Relaxed structures from a DFT study of (CH3)3CNH2 adsorbed on Cu(111)

They can include metastable forms and reference structures, such as a clean host or a free molecule. Learned potentials proposed many of the starting structures, and made any amorphous part.

A slab (C4Cu64H11N), relaxed in rev-vdW-DF2 with the first 32 atoms held:
80
Lattice="10.2041 0 0 -5.102 8.837 0 0 0 25" pbc="T T F"
Cu 1.276 0.736 6
Cu 3.826 0.736 6
Cu 6.378 0.736 6
Cu 8.929 0.736 6
Cu 0 2.946 6
Cu 2.551 2.946 6
Cu 5.102 2.946 6
Cu 7.653 2.946 6
Cu -1.276 5.155 6
Cu 1.275 5.155 6
Cu 3.826 5.155 6
Cu 6.378 5.155 6
Cu -2.551 7.364 6
Cu 0 7.364 6
Cu 2.551 7.364 6
Cu 5.102 7.364 6
Cu 0 0 8.083
Cu 2.551 0 8.083
Cu 5.102 0 8.083
Cu 7.653 0 8.083
Cu -1.276 2.209 8.083
Cu 1.275 2.209 8.083
Cu 3.826 2.209 8.083
Cu 6.378 2.209 8.083
Cu -2.551 4.418 8.083
Cu 0 4.418 8.083
Cu 2.551 4.418 8.083
Cu 5.102 4.418 8.083
Cu -3.827 6.628 8.083
Cu -1.276 6.628 8.083
Cu 1.276 6.628 8.083
Cu 3.826 6.628 8.083
Cu 2.518 1.494 10.142
Cu 5.068 1.496 10.136
Cu -1.308 3.702 10.14
Cu 1.245 3.701 10.142
Cu 3.794 3.701 10.145
Cu 6.34 3.7 10.136
Cu -2.584 5.909 10.147
Cu 2.519 5.909 10.143
Cu 5.067 5.909 10.141
Cu -3.859 8.119 10.142
Cu -1.307 8.12 10.148
Cu 1.242 8.119 10.14
Cu -0.055 1.482 10.185
Cu 7.638 1.482 10.179
Cu -0.034 5.911 10.152
Cu 3.791 8.144 10.186
Cu 1.26 0.755 12.186
Cu 3.789 0.761 12.212
Cu 6.31 0.754 12.175
Cu -0.032 2.994 12.183
Cu 2.514 2.971 12.206
Cu 5.063 2.968 12.208
Cu 7.603 2.997 12.173
Cu -1.316 5.181 12.218
Cu 1.236 5.178 12.218
Cu 3.787 5.173 12.205
Cu 6.337 5.176 12.212
Cu -2.583 7.382 12.207
Cu -0.043 7.386 12.218
Cu 2.493 7.37 12.186
Cu 5.078 7.367 12.185
Cu 8.905 0.749 12.409
N 8.632 0.956 14.515
H 1.141 0.59 14.582
H 7.659 0.638 14.626
H 8.594 1.98 14.614
H 4.797 7.369 14.602
C 0.67 0.931 15.522
H 0.689 2.033 15.529
C 4.328 7.709 15.543
C 9.451 0.395 15.642
H 3.299 7.317 15.566
H 1.287 0.569 16.357
H 4.888 7.264 16.378
C 8.825 0.848 16.97
H 8.815 1.947 17.044
H 7.789 0.486 17.059
H 9.398 0.455 17.822

A slab (C4Cu64H11N), relaxed in rev-vdW-DF2 with the first 32 atoms held:
80
Lattice="10.2041 0 0 -5.102 8.837 0 0 0 25" pbc="T T F"
Cu 1.276 0.736 6
Cu 3.826 0.736 6
Cu 6.378 0.736 6
Cu 8.929 0.736 6
Cu 0 2.946 6
Cu 2.551 2.946 6
Cu 5.102 2.946 6
Cu 7.653 2.946 6
Cu -1.276 5.155 6
Cu 1.275 5.155 6
Cu 3.826 5.155 6
Cu 6.378 5.155 6
Cu -2.551 7.364 6
Cu 0 7.364 6
Cu 2.551 7.364 6
Cu 5.102 7.364 6
Cu 0 0 8.083
Cu 2.551 0 8.083
Cu 5.102 0 8.083
Cu 7.653 0 8.083
Cu -1.276 2.209 8.083
Cu 1.275 2.209 8.083
Cu 3.826 2.209 8.083
Cu 6.378 2.209 8.083
Cu -2.551 4.418 8.083
Cu 0 4.418 8.083
Cu 2.551 4.418 8.083
Cu 5.102 4.418 8.083
Cu -3.827 6.628 8.083
Cu -1.276 6.628 8.083
Cu 1.276 6.628 8.083
Cu 3.826 6.628 8.083
Cu -0.03 1.492 10.142
Cu 2.518 1.492 10.145
Cu 5.064 1.492 10.136
Cu 7.621 1.493 10.139
Cu 1.244 3.7 10.143
Cu 3.792 3.7 10.141
Cu 6.344 3.699 10.147
Cu -2.583 5.911 10.148
Cu -0.034 5.91 10.14
Cu 5.07 5.91 10.142
Cu -3.86 8.121 10.142
Cu -1.31 8.124 10.136
Cu -1.309 3.702 10.152
Cu 2.515 5.935 10.186
Cu 1.26 8.109 10.178
Cu 3.772 8.109 10.184
Cu 1.238 0.761 12.206
Cu 3.787 0.759 12.208
Cu 6.327 0.788 12.172
Cu 8.896 0.785 12.183
Cu -0.04 2.969 12.218
Cu 2.511 2.964 12.205
Cu 5.061 2.967 12.212
Cu 7.612 2.972 12.218
Cu -1.32 5.177 12.218
Cu 1.217 5.161 12.186
Cu 3.801 5.159 12.185
Cu 6.345 5.173 12.207
Cu -2.589 7.389 12.212
Cu -0.068 7.382 12.175
Cu 5.085 7.383 12.186
Cu 2.526 7.377 12.408
N 2.253 7.601 14.512
H 3.451 5.144 14.606
H 4.954 7.163 14.584
H 1.271 7.311 14.623
H 2.243 8.626 14.608
C 2.992 5.498 15.545
C 4.492 7.518 15.523
H 4.54 8.619 15.529
H 1.952 5.135 15.568
C 3.054 7.02 15.642
H 3.537 5.039 16.383
H 5.098 7.14 16.359
C 2.438 7.494 16.967
H 2.459 8.593 17.038
H 1.392 7.161 17.055
H 2.998 7.087 17.822

A slab (C4Cu64H11N), relaxed in rev-vdW-DF2 with the first 32 atoms held:
80
Lattice="10.2041 0 0 -5.102 8.837 0 0 0 25" pbc="T T F"
Cu 1.276 0.736 6
Cu 3.826 0.736 6
Cu 6.378 0.736 6
Cu 8.929 0.736 6
Cu 0 2.946 6
Cu 2.551 2.946 6
Cu 5.102 2.946 6
Cu 7.653 2.946 6
Cu -1.276 5.155 6
Cu 1.275 5.155 6
Cu 3.826 5.155 6
Cu 6.378 5.155 6
Cu -2.551 7.364 6
Cu 0 7.364 6
Cu 2.551 7.364 6
Cu 5.102 7.364 6
Cu 0 0 8.083
Cu 2.551 0 8.083
Cu 5.102 0 8.083
Cu 7.653 0 8.083
Cu -1.276 2.209 8.083
Cu 1.275 2.209 8.083
Cu 3.826 2.209 8.083
Cu 6.378 2.209 8.083
Cu -2.551 4.418 8.083
Cu 0 4.418 8.083
Cu 2.551 4.418 8.083
Cu 5.102 4.418 8.083
Cu -3.827 6.628 8.083
Cu -1.276 6.628 8.083
Cu 1.276 6.628 8.083
Cu 3.826 6.628 8.083
Cu -0.039 1.49 10.136
Cu 2.517 1.492 10.139
Cu 5.074 1.491 10.138
Cu 7.619 1.49 10.147
Cu -1.31 3.7 10.141
Cu 1.241 3.7 10.148
Cu 6.346 3.699 10.143
Cu -0.033 5.91 10.142
Cu 2.518 5.912 10.146
Cu 5.068 5.91 10.143
Cu 1.243 8.122 10.141
Cu 3.792 8.123 10.14
Cu 3.793 3.701 10.15
Cu -2.587 5.935 10.187
Cu -3.841 8.108 10.181
Cu -1.329 8.108 10.18
Cu 1.225 0.786 12.174
Cu 3.796 0.784 12.173
Cu 6.338 0.758 12.213
Cu 8.888 0.759 12.211
Cu -0.042 2.966 12.212
Cu 2.509 2.971 12.216
Cu 5.061 2.966 12.213
Cu 7.613 2.963 12.207
Cu -1.301 5.158 12.185
Cu 1.242 5.174 12.206
Cu 3.779 5.175 12.209
Cu 6.321 5.159 12.186
Cu -0.016 7.385 12.185
Cu 2.511 7.388 12.214
Cu 5.036 7.384 12.185
Cu -2.591 7.366 12.41
N -2.605 7.708 14.518
H 6.414 5.241 14.601
H -1.276 5.315 14.59
H -3.443 8.296 14.625
H -1.809 8.351 14.623
C 6.401 5.821 15.541
C -1.289 5.895 15.53
H -0.395 6.539 15.54
H 5.471 6.412 15.559
C -2.571 6.715 15.645
H 6.375 5.108 16.377
H -1.213 5.185 16.366
C -2.588 7.488 16.973
H -3.499 8.1 17.059
H -1.714 8.153 17.051
H -2.563 6.793 17.825
